Relaxed crystal structures

K2PdSe2 (Immm), relaxed in HSEsol:
{"group": "Immm", "cell": {"a": 3.723, "b": 7.338, "c": 9.631}, "sites": [["K", "4i", 0, 0, 0.3043], ["Pd", "2b", 0, 0.5, 0.5], ["Se", "4g", 0, 0.22, 0]]}

K2PdS2 (Immm), relaxed in HSEsol:
{"group": "Immm", "cell": {"a": 3.573, "b": 7.057, "c": 9.302}, "sites": [["K", "4i", 0, 0, 0.3096], ["Pd", "2b", 0, 0.5, 0.5], ["S", "4g", 0, 0.2162, 0]]}

Na2PdS2 (Cmc21), relaxed in HSEsol:
{"group": "Cmc2_1", "cell": {"a": 3.511, "b": 10.298, "c": 10.809}, "sites": [["Na", "4a", 0, 0.1725, 0.188], ["Na", "4a", 0, 0.5694, 0.897], ["Pd", "4a", 0, 0.8665, 0.0238], ["S", "4a", 0, 0.453, 0.1397], ["S", "4a", 0, 0.2817, 0.9059]]}

Na2PdC2 (P-3m1), relaxed in HSEsol:
{"group": "P-3m1", "cell": {"a": 4.433, "c": 5.219}, "sites": [["Na", "2d", "1/3", "2/3", 0.2812], ["Pd", "1a", 0, 0, 0], ["C", "2c", 0, 0, 0.3801]]}

Ca2PdN2 (Immm), relaxed in HSEsol:
{"group": "Immm", "cell": {"a": 3.171, "b": 5.725, "c": 7.312}, "sites": [["Ca", "4i", 0, 0, 0.3158], ["Pd", "2b", 0, 0.5, 0.5], ["N", "4g", 0, 0.2418, 0]]}

Ca2PdN2 (Immm), relaxed in HSEsol:
{"group": "Immm", "cell": {"a": 3.258, "b": 4.812, "c": 9.346}, "sites": [["Ca", "4i", 0, 0, 0.3179], ["Pd", "2a", 0, 0, 0], ["N", "4j", 0.5, 0, 0.1449]]}

Ca2PdN2 (Cmc21), relaxed in HSEsol:
{"group": "Cmc2_1", "cell": {"a": 3.196, "b": 9.968, "c": 8.66}, "sites": [["Ca", "4a", 0, 0.1472, 0.188], ["Ca", "4a", 0, 0.6018, 0.8746], ["Pd", "4a", 0, 0.8773, 0.0262], ["N", "4a", 0, 0.4897, 0.1192], ["N", "4a", 0, 0.2668, 0.9246]]}

Sr2PdN2 (Cmc21), relaxed in HSEsol:
{"group": "Cmc2_1", "cell": {"a": 3.326, "b": 9.605, "c": 9.75}, "sites": [["Sr", "4a", 0, 0.1575, 0.188], ["Sr", "4a", 0, 0.5899, 0.8853], ["Pd", "4a", 0, 0.8756, 0.0284], ["N", "4a", 0, 0.4743, 0.1275], ["N", "4a", 0, 0.2799, 0.9242]]}

Mg2PdN2 (Cmc21), relaxed in HSEsol:
{"group": "Cmc2_1", "cell": {"a": 2.999, "b": 9.748, "c": 7.493}, "sites": [["Mg", "4a", 0, 0.1474, 0.19], ["Mg", "4a", 0, 0.5974, 0.8775], ["Pd", "4a", 0, 0.8733, 0.0318], ["N", "4a", 0, 0.5001, 0.1308], ["N", "4a", 0, 0.248, 0.9169]]}

Na2PdS2 (Immm), relaxed in HSEsol:
{"group": "Immm", "cell": {"a": 3.477, "b": 6.663, "c": 8.342}, "sites": [["Na", "4i", 0, 0, 0.304], ["Pd", "2b", 0, 0.5, 0.5], ["S", "4g", 0, 0.2336, 0]]}

Ca2PdN2 (Immm), relaxed in HSEsol:
{"group": "Immm", "cell": {"a": 3.095, "b": 3.895, "c": 11.704}, "sites": [["Ca", "4j", 0.5, 0, 0.3388], ["Pd", "2a", 0, 0, 0], ["N", "4j", 0.5, 0, 0.1277]]}

Pd(CN)2 (Cmmm), relaxed in HSEsol:
{"group": "Cmmm", "cell": {"a": 7.145, "b": 7.931, "c": 7.143}, "sites": [["Pd", "2a", 0, 0, 0], ["Pd", "2c", 0.5, 0, 0.5], ["C", "8o", 0.1944, 0, 0.1944], ["N", "8o", 0.3081, 0, 0.308]]}
